Relaxed crystal structures

Na2PdF4 (P21/c), relaxed in r2SCAN:
{"group": "P2_1/c", "cell": {"a": 3.394, "b": 5.583, "c": 9.933, "beta": 93.97}, "sites": [["Na", "4e", 0.2797, 0.0437, 0.3489], ["Pd", "2a", 0, 0, 0], ["F", "4e", 0.2153, 0.1943, 0.5738], ["F", "4e", 0.2163, 0.6794, 0.661]]}

PdGeF8 (C2), relaxed in r2SCAN:
{"group": "I2", "cell": {"a": 6.569, "b": 5.666, "c": 6.296, "beta": 88.61}, "sites": [["Pd", "2a", 0, 0, 0], ["Ge", "2b", 0, 0.278, 0.5], ["F", "4c", 0.0114, 0.0068, 0.3105], ["F", "4c", 0.2194, 0.7459, -0.0149], ["F", "4c", 0.2069, 0.2185, -0.0157], ["F", "4c", 0.0176, 0.4646, 0.2884]]}

ZnZrF6 (R-3), no spin, relaxed in r2SCAN:
{"group": "R-3", "cell": {"a": 5.369, "c": 14.047}, "sites": [["Zn", "3b", 0, 0, 0.5], ["Zr", "3a", 0, 0, 0], ["F", "18f", 0.2677, -0.0661, 0.083]]}

PdGeF8 (Imm2), relaxed in PBE:
{"group": "Imm2", "cell": {"a": 6.382, "b": 6.652, "c": 6.028}, "sites": [["Pd", "2a", 0, 0, 0], ["Ge", "2b", 0, 0.5, 0.2229], ["F", "4c", 0.2863, 0, 0.5484], ["F", "4c", 0.3113, 0, 0.9897], ["F", "4d", 0, 0.2076, 0.7937], ["F", "4d", 0, 0.2158, 0.2487]]}

PdGeF6 (R-3), relaxed in PBE:
{"group": "R-3", "cell": {"a": 5.216, "c": 13.905}, "sites": [["Pd", "3b", 0, 0, 0.5], ["Ge", "3a", 0, 0, 0], ["F", "18f", 0.2793, -0.0166, 0.0758]]}
